Relaxed point defects in MoBe3N4 (Pmn21)

Each is one defect in a periodic cell, named by the atoms that it adds and removes. Nearby atoms may have rearranged, and its site needn't be the most stable one. Unless it was free, the lattice is the bulk crystal's, which may come from another functional.

N in place of one Be atom (Be47Mo16N65, charge +1), loosely relaxed in r2SCAN:
128
Lattice="-5.9087 0 9.3693 5.9087 0 9.3693 -5.9087 10.2035 0" pbc="T T T"
N -1.47 1.75 1.755
N -2.978 4.185 1.761
N -4.485 6.839 1.756
N -5.885 9.37 1.776
Be -0.064 0.978 2.321
Mo -2.958 5.949 2.327
Be -4.41 8.465 2.335
Be -1.528 3.383 2.364
N 0.015 0.93 4.042
N -4.382 3.365 4.104
N -1.543 3.375 4.108
N -5.902 6.012 4.104
N -7.419 8.469 4.085
N -4.371 8.469 4.079
N -2.951 0.827 4.177
N -2.953 5.936 4.178
Be 1.464 1.738 4.639
Be -2.952 9.28 4.647
Mo -5.896 9.361 4.641
Be -1.458 1.729 4.681
Be -2.964 4.167 4.703
Mo -0.009 4.262 4.656
Be -4.437 6.822 4.685
Be -1.474 6.837 4.696
N -4.464 1.714 6.435
N -1.384 1.724 6.419
N 1.449 1.726 6.399
N -7.323 6.807 6.434
N -4.478 6.818 6.445
N -8.847 9.236 6.436
N -2.942 9.289 6.417
N -5.898 4.232 6.526
N -2.964 4.154 6.469
N 0 4.265 6.504
N -1.432 6.836 6.459
N -5.89 9.354 6.489
Mo -2.9 0.807 7.004
Mo 2.962 0.842 6.994
Be 0.026 0.927 7.008
Be -4.413 3.291 7.009
Be -1.476 3.348 7.016
Be 1.49 3.367 7.007
Mo -2.955 5.925 7.017
Be -5.901 6.006 7.034
Be -0.001 6.032 7.03
Be -7.38 8.446 7.012
Be -4.405 8.462 7.01
Be -1.473 8.482 7.028
N -2.765 0.713 8.79
N 0.062 0.9 8.765
N -4.377 3.196 8.816
N -1.518 3.336 8.779
N 1.523 3.361 8.772
N -5.883 5.979 8.794
N 0.002 6.02 8.787
N -7.394 8.421 8.769
N -10.278 8.48 8.803
N -4.341 8.451 8.779
N -1.48 8.497 8.795
N 2.98 0.829 8.854
N -5.833 1.138 8.852
N -8.871 5.941 8.851
N -2.962 5.884 8.874
Be -1.416 1.685 9.307
Mo -0.001 4.245 9.339
Be -8.8 9.252 9.328
Mo -5.879 9.336 9.326
Mo 0.051 9.408 9.319
Be 1.481 1.72 9.365
Be 4.351 1.778 9.387
Be -2.922 4.093 9.404
Mo -5.978 4.221 9.382
Be 2.913 4.197 9.369
Be -7.373 6.808 9.372
Be -4.439 6.807 9.371
Be -1.447 6.827 9.371
Be 1.462 6.818 9.37
Be -2.935 9.273 9.381
N -5.074 2.168 9.567
N -4.638 1.843 10.904
N -1.416 1.695 11.096
N 1.415 1.723 11.127
N -2.964 4.147 11.13
N -7.336 6.837 11.13
N -4.485 6.825 11.134
N -1.421 6.831 11.122
N -8.836 9.295 11.103
N -2.946 9.271 11.132
N -5.951 4.294 11.222
N -0.009 4.252 11.193
N -5.893 9.356 11.181
Mo -2.972 0.863 11.541
Mo 2.933 0.833 11.702
Be 0.012 0.894 11.705
Be -4.452 3.433 11.718
Be -1.483 3.372 11.715
Be 1.473 3.366 11.714
Mo -2.952 5.938 11.675
Be -5.92 6.047 11.727
Be 0.001 6.027 11.715
Be -7.357 8.474 11.711
Be -4.42 8.469 11.715
Be -1.489 8.466 11.697
N -2.975 0.855 13.394
N -4.386 3.366 13.433
N -0.005 0.912 13.466
N -1.532 3.363 13.458
N -2.955 5.942 13.522
N -5.915 6.032 13.482
N -7.427 8.484 13.471
N -4.386 8.48 13.478
Be -1.483 1.727 14.011
Be -2.959 4.163 14.037
Mo 0.001 4.245 14.037
Be -1.457 6.823 14.044
Be 1.481 1.722 14.075
Be -4.445 6.835 14.052
Be -2.945 9.258 14.063
Mo -5.905 9.371 14.06
N -1.427 1.729 15.791
N -2.964 4.18 15.794
N -4.489 6.837 15.811
N -5.899 9.414 15.94
Be 0.046 1.012 16.381
Be -1.504 3.378 16.369
Mo -2.957 5.945 16.362
Be -4.409 8.476 16.376
N -1.594 3.393 18.139

N in place of one Be atom (Be47Mo16N65, charge +3), loosely relaxed in r2SCAN:
128
Lattice="-5.9087 0 9.3693 5.9087 0 9.3693 -5.9087 10.2035 0" pbc="T T T"
N -1.143 1.727 1.838
N -2.938 4.129 1.767
N -4.478 6.782 1.756
N -5.912 9.153 1.761
Mo -2.949 5.926 2.315
Be -4.452 8.412 2.312
Be -1.465 3.563 2.398
N -0.005 1.415 2.461
N -0.003 1.118 3.797
N -2.96 0.825 4.118
N -4.38 3.355 4.108
N -1.548 3.417 4.098
N -5.912 6.01 4.102
N -7.413 8.467 4.082
N -4.412 8.47 4.082
N -2.968 5.945 4.165
Mo -5.913 9.401 4.546
Be -1.566 1.835 4.673
Be 1.559 1.835 4.672
Be -2.978 4.19 4.699
Mo -0.003 4.294 4.692
Be -4.455 6.797 4.692
Be -1.487 6.834 4.698
Be -2.953 9.248 4.7
N -4.475 1.707 6.446
N -1.43 1.718 6.384
N 1.423 1.718 6.383
N -7.334 6.841 6.435
N -4.489 6.841 6.435
N -1.435 6.821 6.449
N -8.866 9.297 6.444
N -2.958 9.298 6.443
N -5.912 9.364 6.365
N -2.964 4.17 6.451
N -5.912 4.252 6.518
N -0.003 4.264 6.525
Mo -2.959 0.843 7.032
Mo 2.952 0.843 7.032
Be -0.003 0.983 7.001
Be -4.426 3.376 7.026
Be -1.503 3.37 7.028
Be 1.498 3.37 7.028
Mo -2.966 5.938 7.01
Be -5.912 6.044 7.021
Be -0.003 6.039 7.047
Be -7.403 8.468 7
Be -4.421 8.468 6.999
Be -1.494 8.453 7.034
N -5.913 0.894 8.785
N -0.004 0.916 8.752
N -1.539 3.345 8.784
N 1.532 3.345 8.784
N -7.426 3.36 8.799
N -4.398 3.358 8.799
N -5.912 6.034 8.785
N -0.003 6.004 8.799
N -10.261 8.439 8.781
N -1.563 8.439 8.78
N -7.432 8.487 8.763
N -4.392 8.487 8.763
N -3.012 0.854 8.914
N 3.004 0.853 8.913
N -8.854 5.918 8.862
N -2.97 5.918 8.862
Be -4.543 1.722 9.288
Be 4.535 1.724 9.286
Mo -0.004 4.234 9.344
Mo -5.912 4.277 9.338
Be -8.867 9.264 9.344
Be -2.958 9.264 9.343
Mo -0.002 9.286 9.331
Be -1.481 1.716 9.356
Be 1.473 1.716 9.355
Be -2.962 4.152 9.372
Be 2.955 4.152 9.372
Be -7.385 6.834 9.363
Be -4.439 6.834 9.363
Be -1.485 6.799 9.36
Be 1.479 6.799 9.361
Mo -5.913 9.362 9.351
N -1.454 1.681 11.14
N 1.446 1.681 11.139
N -2.978 4.13 11.137
N -7.341 6.843 11.128
N -4.483 6.843 11.128
N -1.436 6.782 11.125
N -4.775 1.726 11.209
N -0.004 4.217 11.201
N -5.912 4.305 11.22
N -8.869 9.29 11.153
N -2.956 9.287 11.151
N -5.913 9.358 11.212
Mo -2.992 0.83 11.663
Mo 2.983 0.828 11.663
Be -0.004 0.876 11.736
Be -1.498 3.362 11.726
Be 1.491 3.361 11.727
Mo -2.966 5.927 11.683
Be -0.003 5.986 11.713
Be -5.912 6.066 11.715
Be -1.464 8.412 11.681
Be -7.37 8.456 11.731
Be -4.455 8.455 11.73
Be -4.45 3.565 11.768
N -2.956 0.826 13.486
N -0.004 0.912 13.479
N -4.368 3.417 13.468
N -1.536 3.355 13.477
N -2.947 5.945 13.533
N -5.912 6.042 13.488
N -7.454 8.472 13.477
N -4.371 8.472 13.476
Be -1.449 1.736 14.05
Mo -0.003 4.245 14.034
Mo -5.913 9.346 14.045
Be 1.443 1.735 14.05
Be -2.937 4.19 14.069
Be -4.428 6.833 14.067
Be -1.46 6.796 14.062
Be -2.963 9.247 14.07
N -1.441 1.707 15.815
N -2.951 4.171 15.821
N -4.481 6.822 15.819
N -5.912 9.348 15.89
Be -0.004 0.892 16.407
Be -1.489 3.377 16.394
Mo -2.95 5.939 16.38
Be -4.422 8.453 16.404

N in place of one Be atom (Be47Mo16N65, charge -1), loosely relaxed in r2SCAN:
128
Lattice="-5.9087 0 9.3693 5.9087 0 9.3693 -5.9087 10.2035 0" pbc="T T T"
N -1.477 1.733 1.789
N -2.965 4.18 1.755
N -4.481 6.837 1.755
N -5.916 9.316 1.967
Be -1.492 3.389 2.334
Mo -2.951 5.945 2.318
Be -0.114 0.872 2.425
Be -4.43 8.447 2.403
N -0.012 0.921 4.124
N -4.376 3.375 4.103
N -1.536 3.383 4.091
N -5.903 6.031 4.095
N -7.45 8.449 4.115
N -4.355 8.46 4.128
N -2.965 0.837 4.209
N -2.947 5.945 4.17
Mo 0.009 4.245 4.622
Be -1.461 1.744 4.699
Be 1.469 1.717 4.668
Be -2.954 4.18 4.69
Be -4.433 6.824 4.696
Be -1.459 6.841 4.69
Mo -5.914 9.341 4.654
Be -2.941 9.274 4.694
N 1.447 1.736 6.418
N -1.368 1.767 6.408
N -2.93 4.198 6.434
N -7.331 6.813 6.427
N -4.475 6.837 6.446
N -1.407 6.859 6.449
N -8.85 9.229 6.421
N -2.938 9.289 6.448
N -4.48 1.761 6.483
N -5.932 4.278 6.481
N 0.016 4.274 6.476
N -5.898 9.361 6.5
Mo -2.887 0.816 6.958
Mo 2.964 0.849 7.016
Be 0.016 0.956 7.017
Be -4.415 3.369 7.031
Be -1.468 3.372 7.004
Be 1.487 3.375 7.006
Be -5.9 6.04 7.035
Mo -2.934 5.957 7.008
Be 0.009 6.038 7.015
Be -7.397 8.452 7.014
Be -4.403 8.477 7.025
Be -1.451 8.507 7.083
N -2.636 0.688 8.698
N -7.476 3.39 8.744
N -4.392 3.606 8.712
N 0.059 0.931 8.776
N -6.062 1.031 8.838
N -1.522 3.376 8.768
N 1.523 3.381 8.773
N -8.863 5.935 8.845
N 0.014 6.037 8.78
N -5.909 6.065 8.778
N -7.393 8.426 8.769
N -10.243 8.451 8.757
N -4.355 8.488 8.786
N -1.487 8.562 8.828
N 2.935 0.862 8.866
N -2.916 5.989 8.856
Be -1.433 1.721 9.335
Mo -5.91 4.269 9.319
Mo -0.002 4.267 9.34
Be -4.441 6.842 9.347
Be -8.793 9.261 9.308
Mo -5.89 9.365 9.328
Be 1.472 1.74 9.371
Be 4.344 1.792 9.397
Be -2.948 4.182 9.352
Be 2.955 4.184 9.353
Be -7.351 6.814 9.357
Be 1.494 6.823 9.356
Be -1.431 6.896 9.365
Be -2.913 9.294 9.376
Mo 0.133 9.369 9.479
N -4.869 0.986 9.641
N -4.687 1.607 10.982
N -1.466 1.71 11.109
N 1.397 1.737 11.135
N -2.972 4.145 11.103
N -7.33 6.83 11.129
N -4.485 6.831 11.118
N -1.423 6.825 11.129
N -8.846 9.284 11.114
N -5.923 4.267 11.204
N -0.01 4.262 11.197
N -2.959 9.281 11.153
N -5.911 9.366 11.188
Mo -3.009 0.823 11.636
Be -4.49 3.376 11.604
Mo 2.912 0.842 11.722
Be -0.026 0.922 11.715
Be -1.504 3.355 11.695
Be 1.477 3.374 11.718
Mo -2.959 5.927 11.653
Be -5.906 6.014 11.704
Be -0.001 6.031 11.713
Be -7.367 8.466 11.716
Be -4.429 8.471 11.71
Be -1.505 8.451 11.737
N -4.382 3.32 13.389
N -1.541 3.354 13.446
N -2.964 0.822 13.492
N -0.008 0.928 13.471
N -2.961 5.922 13.507
N -5.907 6.022 13.464
N -7.433 8.476 13.468
N -4.385 8.467 13.463
Be -1.479 1.724 14.041
Be -2.966 4.144 14.014
Mo -0.009 4.257 14.016
Be -4.441 6.827 14.037
Be -1.472 6.813 14.044
Mo -5.902 9.369 14.048
Be 1.457 1.744 14.113
Be -2.96 9.244 14.072
N -1.426 1.73 15.798
N -2.969 4.176 15.776
N -4.479 6.827 15.794
N -5.884 9.399 15.892
Be 0.036 1.011 16.436
Be -1.503 3.37 16.391
Mo -2.955 5.936 16.356
Be -4.395 8.474 16.39

N in place of one Be atom (Be47Mo16N65, charge -3), loosely relaxed in r2SCAN:
128
Lattice="-5.9087 0 9.3693 5.9087 0 9.3693 -5.9087 10.2035 0" pbc="T T T"
N -2.96 4.181 1.75
N -4.498 6.834 1.737
N -1.48 1.744 1.758
N -5.918 9.418 1.871
Be -1.482 3.393 2.342
Mo -2.96 5.954 2.295
Be -4.408 8.494 2.321
Be -0.104 0.905 2.445
N -4.38 3.365 4.088
N -1.543 3.373 4.094
N -5.906 6.032 4.085
N -7.445 8.456 4.085
N -4.373 8.47 4.093
N -2.969 0.837 4.193
N -0.05 0.917 4.176
N -2.959 5.943 4.15
Be 1.536 1.689 4.633
Mo -5.912 9.348 4.648
Be -2.96 9.381 4.6
Be -1.477 1.747 4.711
Be -2.963 4.169 4.674
Mo -0.02 4.282 4.668
Be -4.438 6.84 4.67
Be -1.481 6.854 4.674
N 1.421 1.749 6.436
N -1.389 1.768 6.422
N -2.949 4.182 6.422
N -7.326 6.811 6.417
N -4.484 6.827 6.431
N -1.428 6.834 6.432
N -8.851 9.213 6.393
N -2.953 9.275 6.433
N -4.503 1.738 6.482
N -5.937 4.27 6.47
N -0.007 4.283 6.524
N -5.903 9.352 6.507
Mo -2.895 0.795 6.952
Mo 2.951 0.846 6.959
Be 0.011 0.947 7.01
Be -4.436 3.344 7.026
Be -1.489 3.367 7.02
Be 1.477 3.372 7.012
Mo -2.954 5.941 7
Be -5.905 6.027 7.034
Be -0.003 6.04 7.021
Be -7.395 8.451 7.008
Be -4.413 8.476 7.005
Be -1.485 8.482 7.032
N -2.603 0.629 8.681
N -7.456 3.356 8.744
N -4.401 3.618 8.701
N -10.274 8.485 8.729
N 2.919 0.84 8.825
N 0.072 0.924 8.761
N -1.537 3.374 8.772
N 1.53 3.377 8.778
N -8.867 5.936 8.848
N -5.917 6.042 8.773
N -2.932 5.959 8.849
N 0.006 6.033 8.775
N -7.391 8.397 8.753
N -4.365 8.465 8.774
N -1.523 8.454 8.789
Be -1.401 1.719 9.348
Be 1.487 1.721 9.349
Be 4.383 1.731 9.346
Mo -0.003 4.265 9.331
Be -4.454 6.824 9.339
Be 1.467 6.87 9.347
Be -8.826 9.2 9.337
Be -2.934 9.278 9.342
Mo -5.9 9.355 9.311
Mo 0.013 9.41 9.347
Be -2.964 4.148 9.38
Be 2.966 4.162 9.354
Mo -5.915 4.253 9.356
Be -7.342 6.801 9.355
Be -1.456 6.863 9.357
N -4.179 1.502 10.234
N 1.425 1.741 11.118
N -1.352 1.759 11.077
N -2.974 4.166 11.133
N -7.325 6.815 11.121
N -4.485 6.83 11.112
N -1.417 6.836 11.12
N -8.845 9.171 11.086
N -2.957 9.279 11.116
N -5.913 4.298 11.242
N 0.004 4.279 11.183
N -5.901 9.357 11.166
Mo -2.972 0.828 11.432
N -4.698 1.848 11.469
Mo 2.93 0.839 11.705
Be -0.018 0.944 11.7
Be -1.488 3.337 11.688
Be 1.485 3.372 11.705
Mo -2.952 5.944 11.663
Be -5.911 6.018 11.71
Be 0.002 6.038 11.702
Be -7.418 8.474 11.687
Be -4.421 8.472 11.689
Be -1.47 8.493 11.696
Be -4.487 3.458 11.802
N -1.547 3.38 13.441
N -7.449 8.473 13.448
N -4.375 8.462 13.436
N -2.99 0.848 13.509
N -0.003 0.93 13.456
N -4.389 3.42 13.538
N -2.956 5.942 13.519
N -5.915 6.051 13.475
Be -1.564 1.683 13.969
Mo -0.013 4.254 14.002
Be -4.443 6.841 14.037
Be -1.465 6.828 14.032
Be -2.958 9.246 14.048
Mo -5.916 9.361 13.99
Be 1.445 1.73 14.107
Be -2.951 4.182 14.058
N -1.443 1.741 15.759
N -2.959 4.184 15.809
N -4.487 6.819 15.792
N -5.909 9.343 15.83
Be -0.005 0.954 16.369
Be -1.491 3.354 16.387
Mo -2.954 5.946 16.365
Be -4.402 8.475 16.38
N -0.261 0.811 18.041

N in place of one Be atom (Be47Mo16N65, charge +2, atomic moments summing to 0.8 μB), loosely relaxed in r2SCAN:
128
Lattice="-5.9087 0 9.3693 5.9087 0 9.3693 -5.9087 10.2035 0" pbc="T T T"
N -2.941 4.136 1.763
N -4.478 6.778 1.754
N -5.913 9.146 1.758
N -1.189 1.762 1.854
Mo -2.949 5.924 2.315
Be -4.442 8.414 2.308
Be -1.467 3.493 2.375
N -0.003 1.396 2.479
N -0.004 1.105 3.854
N -2.952 0.828 4.12
N -4.378 3.357 4.105
N -1.542 3.418 4.104
N -5.912 6.007 4.1
N -7.419 8.466 4.079
N -4.405 8.467 4.079
N -2.965 5.944 4.167
Mo -5.912 9.376 4.549
Be -1.524 1.818 4.67
Be 1.518 1.817 4.67
Be -2.972 4.187 4.697
Mo -0.003 4.298 4.682
Be -4.453 6.802 4.686
Be -1.484 6.835 4.692
Be -2.956 9.259 4.695
N -4.476 1.711 6.446
N -1.429 1.719 6.396
N 1.422 1.72 6.395
N -7.334 6.842 6.432
N -4.49 6.842 6.432
N -1.433 6.824 6.446
N -8.864 9.298 6.442
N -2.96 9.298 6.442
N -5.912 9.381 6.382
N -2.964 4.172 6.451
N -5.912 4.254 6.516
N -0.004 4.265 6.523
Mo -2.961 0.845 7.031
Mo 2.953 0.845 7.031
Be -0.003 0.962 7.002
Be -4.427 3.373 7.03
Be -1.498 3.371 7.024
Be 1.492 3.37 7.023
Mo -2.966 5.942 7.005
Be -5.912 6.043 7.02
Be -0.003 6.035 7.04
Be -7.395 8.476 6.996
Be -4.429 8.476 6.996
Be -1.496 8.458 7.032
N -5.912 0.901 8.793
N -0.004 0.917 8.761
N -1.54 3.348 8.782
N 1.533 3.349 8.782
N -7.428 3.359 8.799
N -4.396 3.359 8.799
N -5.912 6.039 8.779
N -0.003 6.005 8.795
N -10.261 8.441 8.776
N -1.563 8.441 8.776
N -7.432 8.487 8.763
N -4.392 8.488 8.763
N -3.005 0.852 8.911
N 2.997 0.851 8.91
N -8.854 5.921 8.856
N -2.971 5.921 8.856
Be -4.539 1.722 9.331
Be 4.532 1.722 9.331
Mo -0.003 4.234 9.34
Mo -5.912 4.281 9.34
Be -8.869 9.264 9.348
Be -2.956 9.264 9.348
Mo -0.003 9.288 9.335
Be -1.481 1.719 9.364
Be 1.474 1.718 9.363
Be -2.963 4.155 9.369
Be 2.957 4.155 9.369
Be -7.382 6.837 9.361
Be -4.442 6.836 9.361
Be -1.484 6.803 9.359
Be 1.478 6.802 9.359
Mo -5.912 9.36 9.355
N -1.455 1.689 11.137
N 1.447 1.689 11.137
N -2.974 4.136 11.132
N -7.342 6.843 11.124
N -4.483 6.843 11.124
N -1.439 6.776 11.123
N -8.872 9.278 11.149
N -2.952 9.277 11.148
N -4.726 1.762 11.224
N -0.004 4.219 11.197
N -5.912 4.314 11.209
N -5.912 9.361 11.212
Mo -2.992 0.82 11.665
Mo 2.983 0.82 11.665
Be -0.004 0.891 11.73
Be -1.499 3.358 11.721
Be 1.492 3.358 11.721
Be -4.448 3.493 11.745
Mo -2.967 5.924 11.685
Be -0.003 5.987 11.709
Be -5.912 6.06 11.712
Be -1.474 8.413 11.677
Be -7.38 8.463 11.726
Be -4.445 8.462 11.726
N -2.964 0.828 13.488
N -0.004 0.917 13.48
N -4.374 3.418 13.473
N -1.537 3.357 13.475
N -2.951 5.944 13.536
N -5.912 6.05 13.482
N -7.452 8.476 13.476
N -4.372 8.477 13.476
Be -1.461 1.73 14.048
Be 1.454 1.73 14.048
Mo -0.003 4.242 14.032
Mo -5.912 9.352 14.042
Be -2.944 4.187 14.066
Be -4.432 6.835 14.062
Be -1.462 6.802 14.055
Be -2.96 9.259 14.064
N -1.44 1.71 15.816
N -2.951 4.173 15.82
N -4.482 6.824 15.816
N -5.912 9.352 15.889
Be -0.004 0.9 16.417
Be -1.488 3.373 16.399
Mo -2.949 5.942 16.375
Be -4.42 8.458 16.401

N in place of one Be atom (Be47Mo16N65, charge -2, atomic moments summing to 0.7 μB), loosely relaxed in r2SCAN:
128
Lattice="-5.9087 0 9.3693 5.9087 0 9.3693 -5.9087 10.2035 0" pbc="T T T"
N -2.956 4.179 1.749
N -4.497 6.839 1.738
N -1.464 1.74 1.76
N -5.922 9.417 1.864
Be -1.478 3.392 2.34
Mo -2.962 5.95 2.295
Be -4.438 8.488 2.33
Be -0.122 0.891 2.445
N -4.38 3.367 4.09
N -1.539 3.375 4.094
N -2.961 5.942 4.149
N -5.907 6.033 4.086
N -7.444 8.46 4.086
N -4.378 8.472 4.093
N -2.966 0.838 4.184
N -0.037 0.921 4.159
Be 1.529 1.696 4.648
Be -2.957 9.354 4.621
Be -1.472 1.749 4.706
Be -2.961 4.169 4.675
Mo -0.017 4.279 4.669
Be -4.44 6.837 4.672
Be -1.482 6.848 4.671
Mo -5.914 9.35 4.653
N 1.429 1.745 6.433
N -1.388 1.766 6.418
N -2.947 4.181 6.424
N -7.327 6.814 6.418
N -4.483 6.828 6.431
N -1.429 6.832 6.427
N -8.854 9.219 6.394
N -2.956 9.279 6.426
N -4.504 1.734 6.476
N -5.933 4.269 6.475
N -0.006 4.28 6.522
N -5.905 9.354 6.508
Mo -2.896 0.797 6.945
Mo 2.953 0.845 6.976
Be 0.013 0.952 7.01
Be -4.434 3.342 7.025
Be -1.489 3.367 7.02
Be 1.484 3.372 7.014
Mo -2.954 5.939 6.999
Be -5.906 6.029 7.033
Be -0.003 6.042 7.02
Be -7.399 8.449 7.006
Be -4.414 8.473 7.003
Be -1.492 8.476 7.024
N -2.61 0.638 8.68
N -7.452 3.35 8.745
N -4.394 3.609 8.706
N -10.268 8.485 8.733
N 2.92 0.838 8.836
N 0.069 0.929 8.763
N -1.534 3.367 8.778
N 1.531 3.378 8.777
N -8.866 5.935 8.846
N -5.915 6.043 8.774
N -2.934 5.957 8.849
N 0.004 6.034 8.776
N -7.399 8.401 8.757
N -1.542 8.447 8.779
N -4.372 8.468 8.773
Be -1.402 1.709 9.315
Be 4.389 1.727 9.348
Mo -5.911 4.254 9.347
Mo -0.001 4.266 9.33
Be -4.454 6.823 9.341
Be 1.469 6.864 9.346
Be -8.822 9.217 9.301
Be -2.944 9.276 9.347
Mo -5.903 9.358 9.305
Mo -0.002 9.381 9.339
Be 1.486 1.727 9.35
Be -2.959 4.171 9.373
Be 2.97 4.161 9.352
Be -7.345 6.798 9.352
Be -1.462 6.855 9.356
N -4.239 1.519 10.236
N 1.423 1.744 11.117
N -1.379 1.767 11.099
N -2.974 4.17 11.133
N -7.329 6.819 11.119
N -4.487 6.834 11.113
N -1.42 6.84 11.12
N -8.87 9.207 11.11
N -2.961 9.281 11.12
N -5.905 4.286 11.234
N 0.002 4.279 11.184
N -5.913 9.366 11.163
N -4.651 1.83 11.449
Mo -2.917 0.81 11.494
Mo 2.932 0.841 11.7
Be 0.004 0.939 11.698
Be -1.489 3.371 11.701
Be 1.486 3.376 11.707
Mo -2.953 5.95 11.667
Be -5.912 6.017 11.707
Be 0.001 6.04 11.704
Be -7.398 8.461 11.685
Be -4.426 8.474 11.69
Be -1.475 8.492 11.7
Be -4.475 3.489 11.806
N -0.003 0.93 13.446
N -1.546 3.378 13.445
N -7.449 8.472 13.437
N -4.38 8.465 13.437
N -2.987 0.846 13.497
N -4.382 3.412 13.523
N -2.956 5.946 13.519
N -5.916 6.044 13.472
Be -1.54 1.696 13.985
Mo -0.011 4.258 14.008
Be -4.445 6.84 14.039
Be -1.464 6.828 14.036
Be -2.96 9.247 14.046
Mo -5.917 9.361 13.993
Be 1.447 1.733 14.101
Be -2.95 4.181 14.06
N -1.445 1.736 15.76
N -2.957 4.182 15.809
N -4.488 6.82 15.792
N -5.912 9.338 15.83
Be -0.003 0.95 16.37
Be -1.491 3.355 16.389
Mo -2.954 5.945 16.364
Be -4.403 8.471 16.378
N -0.256 0.792 18.046

N in place of one Mo atom (Be48Mo15N65, charge +1), loosely relaxed in r2SCAN:
128
Lattice="-5.9087 0 9.3693 5.9087 0 9.3693 -5.9087 10.2035 0" pbc="T T T"
N -1.402 1.769 1.739
N -2.915 4.172 1.746
N -4.47 6.829 1.75
N -5.91 9.367 1.814
Be -0.001 0.949 2.337
Be -1.434 3.397 2.328
Mo -2.94 5.931 2.309
Be -4.417 8.472 2.332
N -2.951 0.836 4.143
N -0.001 0.919 4.098
N -4.356 3.363 4.054
N -5.909 6.042 4.063
N -7.443 8.466 4.095
N -4.377 8.467 4.095
N -1.526 3.364 4.161
N -2.957 5.929 4.171
Be -1.465 1.692 4.679
Be 1.463 1.692 4.679
Be -2.973 4.184 4.676
Mo -0.001 4.248 4.738
Be -4.443 6.829 4.663
Be -1.5 6.833 4.679
Be -2.956 9.276 4.68
Mo -5.91 9.353 4.654
N -1.429 1.734 6.443
N 1.426 1.732 6.443
N -4.497 1.754 6.431
N -5.915 4.263 6.382
N -7.316 6.809 6.444
N -4.506 6.808 6.444
N -1.427 6.824 6.443
N -2.986 4.161 6.46
N -8.861 9.281 6.452
N -2.959 9.281 6.453
N -5.91 9.355 6.505
N -0.002 4.257 6.593
Be -4.5 3.401 6.919
Be -5.911 5.936 6.915
Mo -2.97 0.855 7.006
Be -0.002 0.929 7.03
Mo 2.97 0.857 7.006
Mo -2.961 5.938 6.993
Be -0.001 6.036 7.05
Be -7.391 8.461 7.021
Be -4.43 8.459 7.021
Be -1.488 8.476 7.02
Be -1.519 3.36 7.058
Be 1.516 3.359 7.058
N -5.909 0.927 8.762
N -2.99 0.893 8.846
N 0 0.916 8.783
N 2.987 0.892 8.845
N -1.595 3.389 8.804
N 1.594 3.388 8.803
N -4.733 3.577 8.836
N -5.91 5.621 8.839
N -8.86 5.935 8.847
N -2.96 5.936 8.847
N -0.001 6.022 8.803
N -7.416 8.395 8.784
N -4.404 8.394 8.784
N -10.291 8.466 8.777
N -1.529 8.465 8.777
N -7.08 3.58 8.855
N -5.914 4.259 8.924
Mo 0 4.246 9.313
Mo -5.91 9.333 9.328
Mo -0.002 9.364 9.335
Be -1.481 1.738 9.355
Be 1.479 1.737 9.356
Be -4.592 1.833 9.369
Be 4.59 1.829 9.37
Be -3.093 4.245 9.359
Be 3.087 4.247 9.361
Be -7.359 6.675 9.361
Be -4.461 6.673 9.361
Be -1.478 6.828 9.367
Be 1.476 6.828 9.367
Be -8.861 9.232 9.367
Be -2.958 9.231 9.367
N -1.431 1.72 11.113
N 1.431 1.72 11.114
N -4.509 1.768 11.107
N -2.996 4.172 11.114
N -7.315 6.806 11.118
N -4.505 6.806 11.117
N -1.44 6.828 11.119
N -8.861 9.278 11.113
N -2.959 9.278 11.114
N -0.002 4.258 11.171
N -5.91 9.352 11.185
N -5.91 4.282 11.584
Mo -2.972 0.853 11.652
Be -0.001 0.915 11.696
Mo 2.973 0.852 11.654
Be -4.477 3.397 11.695
Be -1.515 3.363 11.665
Be 1.514 3.362 11.665
Mo -2.972 5.931 11.679
Be -5.91 5.97 11.696
Be -0.001 6.048 11.677
Be -7.389 8.465 11.693
Be -4.43 8.464 11.694
Be -1.494 8.472 11.701
N -1.555 3.363 13.424
N -2.962 0.836 13.51
N -0.001 0.92 13.458
N -4.385 3.364 13.529
N -2.954 5.929 13.54
N -5.91 6.012 13.523
N -7.444 8.46 13.459
N -4.377 8.46 13.46
Mo -0.002 4.252 13.903
Be -1.473 1.723 14.022
Be 1.47 1.725 14.026
Be -2.939 4.185 14.042
Be -4.411 6.832 14.048
Be -1.469 6.828 14.031
Be -2.956 9.275 14.05
Mo -5.91 9.355 14.013
N -1.413 1.754 15.798
N -2.926 4.159 15.828
N -4.483 6.823 15.813
N -5.91 9.365 15.866
Be -1.419 3.398 16.254
Be -0.001 0.933 16.379
Mo -2.949 5.936 16.362
Be -4.422 8.477 16.389
